Relaxed point defects in PbZrO3 (Pbam)

Each is one defect in a periodic cell, named by the atoms that it adds and removes. Nearby atoms may have rearranged, and its site needn't be the most stable one. Unless it was free, the lattice is the bulk crystal's, which may come from another functional.

One interstitial Fe atom (FeO48Pb16Zr16, net moment 2 μB), relaxed in r2SCAN with the lattice free:
81
Lattice="5.9591 -0.0076 8.2455 5.9592 -0.007 -8.2456 17.8631 11.8117 -0.0005" pbc="T T T"
Zr 13.413 4.379 -6.194
Zr 16.493 7.336 -6.226
O 6.046 0.036 -5.853
O 15.031 5.798 -5.908
Pb 7.087 1.439 -4.129
O 10.647 1.716 -4.129
O 13.606 4.096 -4.129
Pb 9.944 4.233 -4.127
Fe 12.092 5.761 -4.128
Pb 19.664 7.299 -4.128
O 16.427 7.589 -4.129
O 19.227 9.939 -4.13
Pb 22.698 10.276 -4.129
O 6.046 0.035 -2.405
O 15.032 5.796 -2.349
O 11.97 5.906 -2.208
O 20.91 11.734 -2.217
O 26.875 11.732 -2.207
Zr 4.422 1.429 -2.07
Zr 10.389 1.414 -2.053
Zr 13.413 4.379 -2.064
O 17.952 5.929 -2.099
Zr 19.448 10.307 -2.069
Zr 16.492 7.336 -2.033
Zr 25.397 10.349 -2.047
O 14.712 8.688 -1.902
O 23.62 8.991 -1.902
O 12.106 2.8 -1.813
O 9.092 3.001 -1.833
O 15.062 2.983 -1.758
O 20.646 8.66 -1.819
O 17.691 8.992 -1.822
O 6.102 2.84 -1.746
O 4.788 1.074 0
O 10.747 1.067 -0.013
Pb 7.16 1.527 -0.013
Pb 13.12 1.52 0.001
Pb 10.14 4.347 0.012
Pb 16.099 4.34 -0.024
O 7.776 4.762 -0.008
O 13.735 4.754 -0.004
O 16.106 7.072 0.025
O 22.065 7.065 -0.037
Pb 13.709 7.386 -0.012
Pb 19.669 7.378 -0.002
Pb 16.685 10.242 0.004
Pb 22.645 10.236 -0.017
O 19.078 10.599 -0.004
O 25.037 10.593 -0.009
O 12.062 2.832 1.735
O 9.104 2.992 1.747
O 6.148 2.807 1.8
O 15.052 2.993 1.82
O 14.688 8.669 1.805
O 23.652 8.984 1.808
O 20.671 8.68 1.893
O 17.662 8.998 1.89
Zr 4.43 1.421 2.041
Zr 13.338 4.413 2.041
Zr 19.438 10.356 2.033
Zr 10.382 1.422 2.057
O 11.991 5.934 2.087
Zr 16.417 7.354 2.091
Zr 25.408 10.3 2.056
O 17.927 5.899 2.196
O 20.915 11.74 2.192
O 26.869 11.728 2.204
O 14.911 5.852 2.432
O 23.885 11.784 2.434
Pb 7.098 1.401 4.117
O 10.63 1.79 4.117
O 13.31 4.114 4.117
Pb 10.146 4.548 4.116
Pb 19.894 7.666 4.114
O 16.128 7.813 4.117
O 19.208 10.022 4.116
Pb 22.741 10.309 4.116
O 14.911 5.851 5.803
O 23.884 11.784 5.798
Zr 16.419 7.353 6.141
Zr 13.337 4.412 6.193
